Relaxed surfaces of FeCo6 (I4/mmm)

Miller indices refer to the conventional cell with roughly a = 2.8 Å, c = 19.6 Å. A slab's termination, or an adsorbate's site, needn't be the most stable one. Unless it was free, the lattice is the bulk crystal's, which may come from another functional.

A (107) slab (24 Co and 4 Fe atoms, net moment 54.4 μB), relaxed in RPBE with the first 14 atoms held:
28
Lattice="2.8406 0 0 -1.4203 14.1118 0 0 0 20.2338" pbc="T T F"
Fe 1.42 0.103 9.109
Co 0 2.116 9.106
Co 1.42 4.158 9.132
Co 0 6.149 9.107
Co 1.42 8.168 9.11
Co 0 10.159 9.086
Co 1.42 12.202 9.112
Co 0 0.114 11.122
Co 1.42 2.157 11.148
Co 0 4.148 11.123
Co 1.42 6.167 11.126
Co 0 8.158 11.102
Co 1.42 10.2 11.128
Fe 0 12.213 11.125
Fe 1.42 2.003 7.052
Co 0 3.987 7.183
Co 1.42 5.964 7.157
Co 0 7.943 7.166
Co 1.42 9.962 7.159
Co 0 11.999 7.169
Co 1.42 14.069 7.175
Co 1.42 0.317 13.065
Co 0 2.354 13.075
Co 1.42 4.373 13.068
Co 0 6.352 13.077
Co 1.42 8.329 13.051
Co 1.42 12.359 13.058
Fe 0 10.313 13.182

A (107) slab (24 Co and 4 Fe atoms, net moment 54.2 μB), relaxed in RPBE with the first 14 atoms held:
28
Lattice="2.8406 0 0 -1.4203 14.1118 0 0 0 20.2338" pbc="T T F"
Fe 1.42 2.003 5.802
Co 0 3.987 5.933
Co 1.42 5.964 5.907
Co 0 7.943 5.916
Co 1.42 9.962 5.909
Co 0 11.999 5.919
Co 1.42 14.069 5.925
Co 0 10.159 7.836
Fe 1.42 0.103 7.859
Co 0 2.116 7.856
Co 1.42 4.158 7.882
Co 0 6.149 7.857
Co 1.42 8.168 7.86
Co 1.42 12.202 7.862
Co 1.42 1.951 9.948
Co 0 3.922 9.907
Co 1.42 5.951 9.867
Co 0 7.991 9.89
Co 1.42 10.075 9.918
Fe 0 12.087 9.897
Co 1.42 14.082 9.867
Co 1.42 0.198 11.814
Co 1.42 4.267 11.826
Co 0 6.253 11.807
Co 1.42 8.226 11.83
Co 1.42 12.244 11.829
Co 0 2.245 11.86
Fe 0 10.204 11.961

A (107) slab with O added as an adsorbate (48 Co, 8 Fe and 1 O atoms, net moment 107.8 μB), relaxed in RPBE with the first 28 atoms held:
57
Lattice="5.6812 0 0 -1.4203 14.1118 0 0 0 20.2338" pbc="T T F"
Fe 1.42 2.003 5.802
Fe 4.261 2.003 5.802
Co 0 3.987 5.933
Co 2.841 3.987 5.933
Co 1.42 5.964 5.907
Co 4.261 5.964 5.907
Co 0 7.943 5.916
Co 2.841 7.943 5.916
Co 1.42 9.962 5.909
Co 4.261 9.962 5.909
Co 0 11.999 5.919
Co 2.841 11.999 5.919
Co 1.42 14.069 5.925
Co 4.261 14.069 5.925
Co 0 10.159 7.836
Co 2.841 10.159 7.836
Fe 1.42 0.103 7.859
Fe 4.261 0.103 7.859
Co 0 2.116 7.856
Co 2.841 2.116 7.856
Co 1.42 4.158 7.882
Co 4.261 4.158 7.882
Co 0 6.149 7.857
Co 2.841 6.149 7.857
Co 1.42 8.168 7.86
Co 4.261 8.168 7.86
Co 1.42 12.202 7.862
Co 4.261 12.202 7.862
Co 4.252 5.93 9.845
Co 1.41 1.929 9.947
Co 0.003 3.908 9.902
Co 2.837 3.892 9.899
Co 1.429 5.932 9.86
Co 0.017 7.964 9.882
Co 2.824 7.971 9.884
Co 1.42 10.044 9.919
Co 4.262 10.06 9.93
Fe -0.002 12.056 9.891
Fe 2.842 12.056 9.891
Co 1.421 14.06 9.868
Co 4.261 14.052 9.86
Co 4.27 1.932 9.951
Co 1.4 0.2 11.81
Co 4.282 0.201 11.811
Co 1.423 4.227 11.827
Co 4.259 4.221 11.822
Co -0.013 6.196 11.777
Co 2.855 6.197 11.788
Co 4.262 8.194 11.777
Co 4.26 12.223 11.814
Co 1.421 12.319 11.798
Co 0.002 2.229 11.875
Co 2.84 2.217 11.861
Co 1.419 8.125 11.889
Fe -0.023 10.199 12.038
Fe 2.863 10.196 12.035
O 1.42 9.623 13.117

A (107) slab with O added as an adsorbate (48 Co, 8 Fe and 1 O atoms, net moment 107.7 μB), relaxed in RPBE with the first 28 atoms held:
57
Lattice="5.6812 0 0 -1.4203 14.1118 0 0 0 20.2338" pbc="T T F"
Fe 1.42 2.003 5.802
Fe 4.261 2.003 5.802
Co 0 3.987 5.933
Co 2.841 3.987 5.933
Co 1.42 5.964 5.907
Co 4.261 5.964 5.907
Co 0 7.943 5.916
Co 2.841 7.943 5.916
Co 1.42 9.962 5.909
Co 4.261 9.962 5.909
Co 0 11.999 5.919
Co 2.841 11.999 5.919
Co 1.42 14.069 5.925
Co 4.261 14.069 5.925
Co 0 10.159 7.836
Co 2.841 10.159 7.836
Fe 1.42 0.103 7.859
Fe 4.261 0.103 7.859
Co 0 2.116 7.856
Co 2.841 2.116 7.856
Co 1.42 4.158 7.882
Co 4.261 4.158 7.882
Co 0 6.149 7.857
Co 2.841 6.149 7.857
Co 1.42 8.168 7.86
Co 4.261 8.168 7.86
Co 1.42 12.202 7.862
Co 4.261 12.202 7.862
Co 1.412 1.919 9.939
Co 4.268 1.935 9.944
Co 0.013 3.9 9.905
Co 2.827 3.888 9.902
Co 1.426 5.935 9.872
Co 4.255 5.902 9.86
Co -0.03 7.948 9.851
Co 2.872 7.952 9.852
Co 1.421 10.005 9.899
Co 4.26 10.036 9.943
Fe 0.019 12.045 9.913
Fe 2.821 12.044 9.914
Co 4.259 14.043 9.854
Co 1.421 14.055 9.868
Co 1.42 8.137 11.739
Co 1.405 0.199 11.799
Co 4.275 0.198 11.799
Co 1.423 4.236 11.833
Co 4.259 4.224 11.823
Co -0.015 6.203 11.796
Co 2.857 6.202 11.804
Co 4.263 8.204 11.8
Co 4.261 12.236 11.795
Co 0.004 2.23 11.864
Co 2.837 2.224 11.858
Co 1.418 12.332 11.913
Fe -0.005 10.181 12.04
Fe 2.846 10.18 12.042
O 1.42 10.829 13.104

A (107) slab (48 Co and 8 Fe atoms, net moment 107.7 μB), relaxed in RPBE with the first 28 atoms held:
56
Lattice="5.6812 0 0 -1.4203 14.1118 0 0 0 20.2338" pbc="T T F"
Fe 1.42 2.003 5.802
Fe 4.261 2.003 5.802
Co 0 3.987 5.933
Co 2.841 3.987 5.933
Co 1.42 5.964 5.907
Co 4.261 5.964 5.907
Co 0 7.943 5.916
Co 2.841 7.943 5.916
Co 1.42 9.962 5.909
Co 4.261 9.962 5.909
Co 0 11.999 5.919
Co 2.841 11.999 5.919
Co 1.42 14.069 5.925
Co 4.261 14.069 5.925
Co 0 10.159 7.836
Co 2.841 10.159 7.836
Fe 1.42 0.103 7.859
Fe 4.261 0.103 7.859
Co 0 2.116 7.856
Co 2.841 2.116 7.856
Co 1.42 4.158 7.882
Co 4.261 4.158 7.882
Co 0 6.149 7.857
Co 2.841 6.149 7.857
Co 1.42 8.168 7.86
Co 4.261 8.168 7.86
Co 1.42 12.202 7.862
Co 4.261 12.202 7.862
Co 4.256 1.947 9.947
Co -0.008 3.918 9.902
Co 2.848 3.926 9.907
Co 1.416 5.944 9.862
Co 4.265 5.96 9.87
Co 0.008 7.992 9.884
Co 2.833 7.986 9.882
Co 1.421 10.076 9.921
Co 4.26 10.072 9.916
Fe -0.002 12.08 9.89
Fe 2.842 12.081 9.891
Co 1.419 14.076 9.867
Co 4.262 14.081 9.87
Co 1.425 1.954 9.952
Co 1.427 0.198 11.815
Co 4.255 0.19 11.816
Co 1.414 4.249 11.821
Co 4.268 4.267 11.83
Co 0.011 6.249 11.806
Co 2.831 6.241 11.8
Co 1.423 8.227 11.829
Co 4.259 8.216 11.817
Co 1.419 12.233 11.821
Co 4.263 12.242 11.824
Co -0.008 2.232 11.86
Co 2.85 2.243 11.867
Fe -0.005 10.199 11.961
Fe 2.847 10.201 11.963
